Relaxed surfaces of Sc2Si2O7 (C2/m)

Miller indices refer to the conventional cell with roughly a = 6.5 Å, b = 8.5 Å, c = 4.7 Å, beta = 102.8°. A slab's termination, or an adsorbate's site, needn't be the most stable one. Unless it was free, the lattice is the bulk crystal's, which may come from another functional.

A (132) slab (49 O, 14 Sc and 14 Si atoms), relaxed in r2SCAN:
77
Lattice="7.5778 0 0 3.1569 10.1767 0 0 0 27.4862" pbc="T T F"
O 9.328 7.749 8.333
O 6.473 0.234 8.421
O 1.057 2.375 8.463
O 7.136 9.812 8.621
Sc 2.991 1.502 8.756
Si 8.644 9.136 8.815
O 1.42 0.016 9.018
Si 7.75 1.063 8.99
O 6.11 7.07 9.09
O 4.3 2.88 9.158
Sc 5.64 8.735 9.868
Sc 2.117 6.791 10.1
O 7.988 5.47 10.214
Si 6.506 6.127 10.327
O 7.197 1.761 10.351
Si 4.233 3.871 10.438
O 2.803 4.678 10.445
O 5.455 4.929 10.425
O 8.438 8.576 10.367
Sc 8.548 3.464 10.497
O 3.774 8.054 10.737
O 2.425 1.954 10.75
O 6.433 7.115 11.679
O 4.335 0.41 11.911
O 4.594 3.081 11.853
O 5.064 9.903 11.869
Si 2.862 1.075 12.036
Sc 6.116 1.6 12.026
Si 3.734 8.928 12.113
O 9.46 7.056 12.343
Sc 8.151 8.625 12.307
O 7.653 3.103 12.412
O 9.97 9.799 12.376
O 2.697 1.875 13.429
O 3.728 5.445 13.521
O 4.158 8.116 13.452
Sc 5.594 6.617 13.617
O 8.715 5.049 13.743
Si 2.274 6.178 13.658
Si 7.578 3.919 13.828
Sc 4.258 3.48 13.869
O 5.694 1.981 14.034
O 6.123 4.652 13.965
O 7.154 8.222 14.057
O 7.46 0.298 15.11
O 7.969 3.041 15.143
O 2.199 6.995 15.074
Sc 1.7 1.472 15.179
Si 6.117 1.169 15.373
Sc 3.736 8.497 15.46
Si 6.989 9.022 15.45
O 4.788 0.194 15.617
O 5.257 7.016 15.633
O 5.517 9.687 15.575
O 3.419 2.982 15.807
O 6.078 2.043 16.749
O 7.426 8.143 16.736
O 7.048 5.419 17.041
Si 5.618 6.226 17.048
Sc 8.881 6.633 16.989
O 1.414 1.521 17.119
O 4.397 5.168 17.061
O 2.655 8.336 17.135
Si 3.346 3.97 17.159
O 1.863 4.627 17.272
Sc 7.734 3.306 17.387
Sc 4.212 1.362 17.618
O 5.552 7.217 18.328
O 3.742 3.027 18.396
Si 9.679 9.034 18.496
O 8.431 10.081 18.468
Si 1.208 0.961 18.671
Sc 6.861 8.595 18.73
O 2.716 0.285 18.866
O 8.795 7.722 19.023
O 3.378 9.863 19.065
O 8.102 2.348 19.153

A (31-2) slab (42 O, 12 Sc and 12 Si atoms), relaxed in r2SCAN with the first 24 atoms held:
66
Lattice="6.6238 0 0 0.4669 11.0857 0 0 0 25.0306" pbc="T T F"
O 1.302 9.703 10.687
O 6.415 3.201 10.897
Sc 6.133 5.256 11.12
O 1.563 5.685 11.207
O 4.697 1.22 11.44
Si 2.81 4.657 11.405
O 4.677 8.851 11.654
Si 6.077 1.96 11.902
O 4.19 5.397 11.867
O 0.701 0.932 12.1
Sc 2.754 1.361 12.187
O 2.472 3.416 12.41
O 1.428 7.999 12.62
Sc 1.146 10.054 12.843
O 3.199 10.483 12.931
Si 4.447 9.455 13.129
O 6.334 6.018 13.163
O 5.847 2.563 13.377
Si 1.09 6.758 13.626
O 5.827 10.195 13.591
O 2.338 5.73 13.823
Sc 4.391 6.159 13.911
O 4.109 8.214 14.134
O 2.598 1.711 14.344
O 5.32 7.045 7.523
O 3.441 4.87 7.591
Sc 3.355 6.755 7.787
O 1.744 2.891 8.091
O 2.295 10.028 8.288
O 4.468 2.431 8.382
Si 3.194 3.506 8.439
O 1.359 6.955 8.376
Si 6.44 6.515 8.504
Sc 6.574 2.835 8.824
O 6.258 4.985 9.025
O 5.204 9.694 9.228
O 6.58 0.82 9.291
Sc 4.399 0.535 9.417
Si 1.731 10.845 9.495
O 3.587 7.521 9.706
O 3.195 3.956 10.011
O 6.14 7.292 10.072
Si 4.877 8.442 10.115
O 2.504 0.679 10.182
Sc 1.683 7.791 10.443
Sc 2.218 3.624 14.587
O 1.396 10.736 14.848
Si 5.647 2.973 14.915
O 4.384 4.123 14.958
O 0.706 7.458 15.02
O 0.314 3.894 15.325
Si 2.169 0.57 15.536
Sc 6.125 10.88 15.614
O 3.944 10.594 15.739
O 5.32 1.72 15.802
O 4.267 6.429 16.005
Sc 3.95 8.579 16.206
Si 4.084 4.9 16.527
Si 0.706 7.908 16.591
O 6.056 8.984 16.649
O 1.605 1.387 16.742
O 2.541 4.459 16.654
O 2.156 8.523 16.94
Sc 0.545 4.66 17.244
O 0.46 6.545 17.44
O 5.204 4.37 17.507

A (010) slab (21 O, 6 Sc and 6 Si atoms), relaxed in r2SCAN:
33
Lattice="4.6881 0 0 1.445 6.3516 0 0 0 26.6344" pbc="T T F"
O 1.435 1.414 7.623
O 4.698 4.938 7.623
Sc 0 0 7.704
O 3.067 3.176 8.792
Si 2.281 1.777 8.949
Si 3.852 4.574 8.949
O 3.568 0.755 9.154
O 2.565 5.597 9.154
O 1.378 1.739 10.325
O 4.755 4.612 10.325
Sc 0 0 10.736
Sc 0.723 3.176 11.671
O 4.039 1.503 11.988
O 2.094 4.848 11.988
O 2.344 0 13.317
Si 3.096 1.431 13.317
O 1.875 2.499 13.317
O 4.258 3.853 13.317
Si 3.037 4.921 13.317
O 4.039 1.503 14.647
O 2.094 4.848 14.647
Sc 0.723 3.176 14.964
Sc 0 0 15.898
O 1.378 1.739 16.31
O 4.755 4.612 16.31
O 3.568 0.755 17.48
O 2.565 5.597 17.48
Si 2.281 1.777 17.686
Si 3.852 4.574 17.686
O 3.067 3.176 17.842
Sc 0 0 18.93
O 1.435 1.414 19.011
O 4.698 4.938 19.011

A (11-1) slab (42 O, 12 Sc and 12 Si atoms), relaxed in r2SCAN with the first 24 atoms held:
66
Lattice="6.6238 0 0 3.2737 10.1963 0 0 0 26.1428" pbc="T T F"
O 3.04 4.98 11.198
O 4.677 10.078 11.198
O 6.55 1.849 11.848
O 8.186 6.947 11.848
Sc 4.496 1.416 11.911
Sc 6.133 6.514 11.911
Si 1.174 0.948 12.382
O 6.415 4.505 12.396
Si 2.81 6.046 12.382
O 8.052 9.603 12.396
O 2.554 1.801 12.566
O 4.19 6.899 12.566
O 4.697 2.824 13.576
O 6.334 7.922 13.576
O 0.835 0.12 13.747
O 2.472 5.218 13.747
Si 6.077 3.676 13.761
Si 7.714 8.774 13.761
Sc 2.754 3.209 14.232
Sc 4.391 8.307 14.232
O 7.325 2.776 14.295
O 8.961 7.874 14.295
O 5.847 4.743 14.945
O 7.484 9.841 14.945
O 3.785 1.619 7.852
O 5.294 6.926 7.914
Sc 3.346 6.74 8.347
Sc 1.885 1.553 8.391
O 8.751 9.592 8.357
Si 5.028 0.924 8.643
O 3.44 4.851 8.64
O 5.096 9.854 8.637
O 7.971 7.038 8.687
O 6.375 1.915 8.761
Si 6.432 6.737 8.995
O 1.926 3.036 9.806
Si 3.272 3.972 9.978
O 6.253 5.47 9.992
O 3.603 7.996 9.963
Si 4.841 9.049 9.97
O 4.382 0.525 10.145
O 6.164 8.013 10.22
Sc 8.279 8.754 10.238
Sc 6.528 3.41 10.42
O 4.538 3.084 10.467
Sc 0.722 1.215 15.723
O 2.712 1.541 15.676
Sc 2.245 6.067 15.905
O 4.36 6.808 15.923
O 2.869 4.099 15.998
Si 3.978 0.653 16.165
Si 5.683 5.772 16.173
O 6.921 6.825 16.18
O 4.272 9.351 16.151
O 5.324 1.589 16.337
Si 4.092 8.084 17.147
O 0.875 2.709 17.382
Si 2.222 3.701 17.5
O 5.428 4.966 17.506
O 2.553 7.783 17.456
O 7.084 9.97 17.502
Sc 5.365 3.071 17.752
O 1.773 5.229 17.785
Sc 7.178 8.081 17.796
O 5.23 7.895 18.229
O 3.465 3.006 18.291

A (130) slab (28 O, 8 Sc and 8 Si atoms), relaxed in r2SCAN:
44
Lattice="4.6881 0 0 2.1675 10.4323 0 0 0 24.7014" pbc="T T F"
O 1.399 5.757 6.971
Sc 5.164 4.337 7.71
O 1.962 3.054 7.797
O 2.89 8.583 7.879
Sc 6.187 7.223 8.266
O 1.85 0.472 8.626
Si 2.382 1.978 8.902
Si 3.672 9.354 9.046
O 4.678 5.637 9.143
O 3.951 1.972 9.213
O 5.023 8.517 9.448
O 2.516 6.916 10.059
O 1.635 2.455 10.361
Si 3.775 5.963 10.449
O 2.793 9.575 10.424
Sc 4.658 1.036 10.875
O 3.085 4.595 10.941
Sc 6.092 8.223 11.276
Si 2.393 3.303 11.579
O 4.717 6.572 11.637
O 5.493 10.109 11.975
O 3.583 2.352 12.097
O 1.105 1.111 12.604
O 1.363 3.786 12.726
Si 2.295 0.16 13.123
O 2.138 7.323 13.064
Sc 5.452 5.672 13.425
Sc 4.718 2.426 13.827
O 3.771 9.3 13.76
O 3.053 1.008 14.341
O 4.062 4.32 14.277
Si 3.081 7.932 14.252
O 4.34 6.979 14.642
O 1.833 5.378 15.254
O 0.737 1.49 15.489
O 2.178 8.258 15.558
Si 3.184 4.541 15.656
Si 2.306 1.484 15.799
O 2.839 2.99 16.076
Sc 5.356 6.672 16.435
O 3.965 5.312 16.823
O 2.727 0.409 16.904
Sc 6.379 9.558 16.992
O 5.457 8.138 17.73
